Relaxed structures: Pm-3m BaNbO3(100) on Cmcm ZrSi2(010)

4 cells of BaNbO3(100) on 5 of ZrSi2(010), with [001] along [10-2]; the film is strained by +0.7% and +0.2% in the plane and −0.1% along its normal. The learned potential PET-MAD placed the film on the substrate, for up to three pairs of terminations. DFT then relaxed up to 6 Å on each side of the interface, with the rest of the substrate held and the rest of the film rigid, and the same atoms of each slab alone.

The strained slab of Pm-3m BaNbO3(100) alone (12 Ba, 12 Nb and 36 O atoms), relaxed in r2SCAN+rVV10:
60
Lattice="-7.3272 3.682 0 -3.6636 -7.3641 0 0 0 24" pbc="T T F"
O -4.508 -6.587 6.935
O -8.172 -4.746 6.935
O -5.424 -3.824 6.932
O -2.676 -2.904 6.935
O -9.087 -1.984 6.932
O -6.34 -1.064 6.935
O -3.592 -0.142 6.932
O -7.255 1.699 6.932
Nb -3.592 -4.744 7.008
Nb -7.255 -2.901 7.008
Nb -1.76 -1.062 7.008
Nb -5.423 0.78 7.008
Ba -6.34 -5.665 8.891
O -3.592 -4.745 8.93
Ba -10.003 -3.824 8.892
O -7.255 -2.904 8.93
Ba -4.508 -1.983 8.892
O -1.76 -1.063 8.93
Ba -8.171 -0.142 8.892
O -5.424 0.778 8.93
O -4.507 -6.586 10.977
O -8.17 -4.745 10.977
Nb -3.591 -4.745 10.969
O -5.423 -3.825 10.977
Nb -7.255 -2.904 10.969
O -2.675 -2.904 10.977
O -9.086 -1.984 10.977
O -6.339 -1.063 10.977
Nb -1.759 -1.063 10.969
O -3.591 -0.143 10.977
Nb -5.423 0.778 10.969
O -7.255 1.698 10.977
Ba -6.34 -5.667 12.99
O -3.59 -4.745 13.025
Ba -10.004 -3.826 12.99
O -7.254 -2.904 13.025
Ba -4.508 -1.985 12.99
O -1.758 -1.063 13.025
Ba -8.172 -0.144 12.99
O -5.422 0.778 13.025
O -4.506 -6.587 15.072
O -8.17 -4.746 15.072
Nb -3.591 -4.745 15.072
O -5.422 -3.823 15.07
Nb -7.255 -2.903 15.072
O -2.675 -2.905 15.072
O -9.085 -1.982 15.07
O -6.338 -1.064 15.072
Nb -1.759 -1.062 15.072
O -3.59 -0.142 15.07
Nb -5.423 0.779 15.072
O -7.253 1.7 15.07
Ba -6.336 -5.661 16.982
Ba -10 -3.82 16.982
Ba -4.504 -1.979 16.982
Ba -8.168 -0.138 16.982
O -3.592 -4.75 17.077
O -7.255 -2.909 17.077
O -1.76 -1.068 17.077
O -5.424 0.773 17.077

The interface (12 Ba, 12 Nb, 36 O, 40 Si and 20 Zr atoms), relaxed in r2SCAN+rVV10:
120
Lattice="-7.3272 3.682 0 -3.6636 -7.3641 0 0 0 38.4" pbc="T T F"
Si -4.582 -5.525 6.68
Si -8.246 -1.843 6.68
Si -4.582 -1.843 6.68
Si -0.919 -1.843 6.68
Si -4.582 1.839 6.68
Zr -10.078 -3.683 7.269
Zr -6.414 -3.683 7.269
Zr -2.751 -3.683 7.269
Zr -6.414 -0.001 7.269
Zr -2.751 -0.001 7.269
Si -6.412 -5.522 9.383
Si -2.748 -5.522 9.383
Si -8.245 -3.681 9.386
Si -4.581 -3.681 9.386
Si -6.412 -1.84 9.383
Si -2.748 -1.84 9.383
Si -8.245 0.001 9.386
Si -4.581 0.001 9.386
Si -0.918 0.001 9.386
Si -6.412 1.842 9.383
Zr -4.58 -5.523 11.534
Zr -8.243 -1.841 11.534
Zr -4.58 -1.841 11.534
Zr -0.916 -1.841 11.534
Zr -4.58 1.841 11.534
Si -10.075 -3.682 12.329
Si -6.411 -3.682 12.329
Si -2.748 -3.682 12.329
Si -6.411 0 12.329
Si -2.748 0 12.329
Si -8.243 -3.682 13.87
Si -4.58 -3.682 13.87
Si -8.243 0 13.87
Si -4.58 0 13.87
Si -0.916 0 13.87
Zr -6.411 -5.523 14.665
Zr -2.748 -5.523 14.665
Zr -6.411 -1.841 14.665
Zr -2.748 -1.841 14.665
Zr -6.411 1.841 14.665
Si -4.559 -5.5 16.82
Si -6.438 -3.656 16.821
Si -2.825 -3.672 16.787
Si -8.251 -1.916 16.788
Si -0.908 -1.764 16.788
Si -6.333 -0.009 16.787
Si -2.72 -0.025 16.821
Si -4.6 1.819 16.819
Si -10.075 -3.682 16.861
Si -4.579 -1.84 16.858
Si -6.411 -5.522 18.64
Zr -8.243 0 18.678
Zr -8.255 -3.763 19.068
Zr -4.664 -3.67 19.073
Zr -4.495 -0.01 19.073
Zr -0.904 0.083 19.068
Si -2.58 -2.027 19.852
Si -9.885 -1.677 19.854
Si -6.578 -1.652 19.852
Si -6.602 1.679 19.853
Nb -6.411 -5.522 21.159
O -8.045 -4.234 21.396
O -5.124 -3.875 21.393
O -4.034 0.195 21.393
O -1.114 0.555 21.396
Nb -10.075 -3.681 21.507
Nb -4.579 -1.84 21.511
Nb -8.243 0.002 21.537
O -2.561 -2.391 21.648
O -9.526 -1.656 21.647
O -6.598 -1.289 21.648
O -6.961 1.659 21.647
O -6.412 -5.523 23.577
Ba -3.749 -4.582 23.62
O -10.075 -3.682 23.605
Ba -7.348 -2.848 23.619
O -4.58 -1.841 23.607
Ba -1.811 -0.834 23.619
O -8.243 -0.001 23.628
Ba -5.411 0.9 23.619
O -4.578 -6.428 25.646
Nb -6.412 -5.523 25.599
O -8.246 -4.619 25.646
Nb -10.076 -3.682 25.623
O -5.513 -3.681 25.646
O -2.754 -2.766 25.647
O -9.156 -1.847 25.645
Nb -4.581 -1.841 25.622
O -6.407 -0.916 25.647
Nb -8.244 0 25.618
O -3.648 -0.002 25.646
O -7.332 1.846 25.645
Ba -3.666 -4.604 27.636
Ba -7.33 -2.763 27.636
Ba -1.835 -0.922 27.636
Ba -5.498 0.919 27.636
O -6.412 -5.523 27.672
O -10.075 -3.682 27.672
O -4.58 -1.841 27.672
O -8.243 0 27.672
O -4.58 -6.442 29.717
Nb -6.413 -5.522 29.718
O -8.243 -4.601 29.717
Nb -10.076 -3.681 29.718
O -5.496 -3.683 29.718
O -2.748 -2.76 29.717
O -9.16 -1.842 29.718
Nb -4.581 -1.84 29.718
O -6.411 -0.919 29.717
Nb -8.245 0.001 29.718
O -3.664 -0.001 29.718
O -7.328 1.84 29.718
Ba -3.662 -4.598 31.629
Ba -7.326 -2.757 31.629
Ba -1.83 -0.915 31.629
Ba -5.494 0.925 31.629
O -6.413 -5.528 31.723
O -10.077 -3.687 31.723
O -4.582 -1.846 31.723
O -8.245 -0.005 31.723

The interface (12 Ba, 12 Nb, 36 O, 40 Si and 20 Zr atoms), relaxed in r2SCAN+rVV10:
120
Lattice="-7.3272 3.682 0 -3.6636 -7.3641 0 0 0 38.4" pbc="T T F"
Zr -8.247 -3.683 6.582
Zr -4.583 -3.683 6.582
Zr -8.247 -0.001 6.582
Zr -4.583 -0.001 6.582
Zr -0.92 -0.001 6.582
Si -6.413 -5.526 6.92
Si -2.75 -5.526 6.92
Si -6.413 -1.844 6.92
Si -2.75 -1.844 6.92
Si -6.413 1.838 6.92
Si -4.581 -5.524 8.607
Si -8.244 -1.842 8.607
Si -4.581 -1.842 8.607
Si -0.917 -1.842 8.607
Si -4.581 1.84 8.607
Zr -10.076 -3.684 9.515
Zr -6.413 -3.684 9.515
Zr -2.749 -3.684 9.515
Zr -6.413 -0.002 9.515
Zr -2.749 -0.002 9.515
Si -6.411 -5.523 11.626
Si -2.748 -5.523 11.626
Si -8.243 -3.682 11.628
Si -4.58 -3.682 11.628
Si -6.411 -1.841 11.626
Si -2.748 -1.841 11.626
Si -8.243 0 11.628
Si -4.58 0 11.628
Si -0.916 0 11.628
Si -6.411 1.841 11.626
Zr -4.58 -5.523 13.764
Zr -8.243 -1.841 13.764
Zr -4.58 -1.841 13.764
Zr -0.916 -1.841 13.764
Zr -4.58 1.841 13.764
Si -10.075 -3.682 14.559
Si -6.411 -3.682 14.559
Si -2.748 -3.682 14.559
Si -6.411 0 14.559
Si -2.748 0 14.559
Si -8.251 -3.661 16.108
Si -4.572 -3.702 16.108
Si -8.258 -0.012 16.103
Si -4.579 0 16.075
Si -0.901 0.012 16.103
Zr -2.749 -1.822 16.848
Zr -6.41 1.822 16.846
Zr -6.429 -5.524 16.852
Zr -6.393 -1.839 16.852
Zr -2.748 -5.523 17.067
Si -6.412 -3.681 18.907
Si -0.915 -1.842 18.914
Si -4.524 -1.823 19.031
Si -6.399 -0.051 19.021
Si -2.76 0.053 19.023
Si -4.636 1.825 19.03
Si -4.746 -5.498 19.108
Si -10.099 -3.849 19.102
Si -2.725 -3.515 19.105
Si -8.077 -1.863 19.108
Nb -9.072 -4.608 21.455
Nb -3.753 -2.753 21.456
Nb -7.323 -0.822 21.456
Nb -1.839 0.835 21.457
O -7.205 -5.561 21.831
O -4.535 -4.479 21.821
O -8.3 -2.883 21.82
O -5.631 -1.798 21.826
O -2.792 -1.045 21.819
O -9.049 -0.046 21.832
O -0.121 0.051 21.827
O -6.378 1.049 21.823
Ba -2.752 -5.521 23.562
Ba -6.416 -3.679 23.593
Ba -0.921 -1.838 23.594
Ba -4.584 0.002 23.594
O -3.682 -2.746 23.819
O -7.322 -0.906 23.819
O -1.844 0.911 23.819
O -5.489 2.752 23.819
Nb -3.668 -2.76 25.703
Nb -7.333 -0.919 25.703
Nb -1.835 0.923 25.703
Nb -5.5 2.764 25.703
O -4.584 -4.601 25.82
O -1.838 -3.68 25.823
O -8.248 -2.758 25.82
O -5.501 -1.838 25.83
O -2.753 -0.918 25.825
O -0.003 0.002 25.824
O -6.415 0.923 25.826
O -3.667 1.842 25.828
O -5.498 -6.44 27.809
Ba -2.753 -5.522 27.773
O -9.162 -4.599 27.809
Ba -6.417 -3.681 27.773
O -3.667 -2.758 27.809
Ba -0.921 -1.84 27.773
O -7.33 -0.917 27.809
Ba -4.585 0.001 27.773
O -3.666 -7.36 29.854
Nb -5.5 -6.44 29.856
O -7.33 -5.519 29.854
Nb -9.163 -4.599 29.856
O -4.583 -4.601 29.856
O -1.835 -3.678 29.854
O -8.246 -2.76 29.856
Nb -3.668 -2.758 29.856
O -5.498 -1.837 29.854
Nb -7.331 -0.917 29.856
O -2.751 -0.919 29.856
O -6.415 0.922 29.856
Ba -2.749 -5.515 31.766
Ba -6.413 -3.674 31.766
Ba -0.917 -1.833 31.766
Ba -4.581 0.008 31.766
O -3.668 -2.763 31.861
O -7.332 -0.922 31.861
O -1.837 0.919 31.861
O -5.5 2.76 31.861
